Relaxed crystal structures

ZrNiGa (P-62m), relaxed in PBE:
{"group": "P-62m", "cell": {"a": 6.902, "c": 3.461}, "sites": [["Zr", "3f", 0.4027, 0, 0], ["Ni", "1a", 0, 0, 0], ["Ni", "2d", "1/3", "2/3", 0.5], ["Ga", "3g", 0.7401, 0, 0.5]]}

Sc3NiGa3Si2 (P-62m), relaxed in r2SCAN:
{"group": "P-62m", "cell": {"a": 6.54, "c": 3.937}, "sites": [["Sc", "3f", 0.4077, 0, 0], ["Ni", "1a", 0, 0, 0], ["Si", "2d", "1/3", "2/3", 0.5], ["Ga", "3g", 0.7595, 0, 0.5]]}

Sc3Ni3Ga2Si (P-62m), relaxed in r2SCAN:
{"group": "P-62m", "cell": {"a": 6.524, "c": 3.722}, "sites": [["Sc", "3f", 0.4169, 0, 0], ["Si", "1a", 0, 0, 0], ["Ga", "2d", "1/3", "2/3", 0.5], ["Ni", "3g", 0.7707, 0, 0.5]]}

Sc3NiGa3Ge2 (P-62m), relaxed in r2SCAN:
{"group": "P-62m", "cell": {"a": 6.647, "c": 3.943}, "sites": [["Sc", "3f", 0.4019, 0, 0], ["Ni", "1a", 0, 0, 0], ["Ge", "2d", "1/3", "2/3", 0.5], ["Ga", "3g", 0.7656, 0, 0.5]]}

Hf3CoNi2Ga3 (P-62m), relaxed in r2SCAN:
{"group": "P-62m", "cell": {"a": 6.9, "c": 3.307}, "sites": [["Hf", "3f", 0.3966, 0, 0], ["Co", "1a", 0, 0, 0], ["Ni", "2d", "1/3", "2/3", 0.5], ["Ga", "3g", 0.7332, 0, 0.5]]}
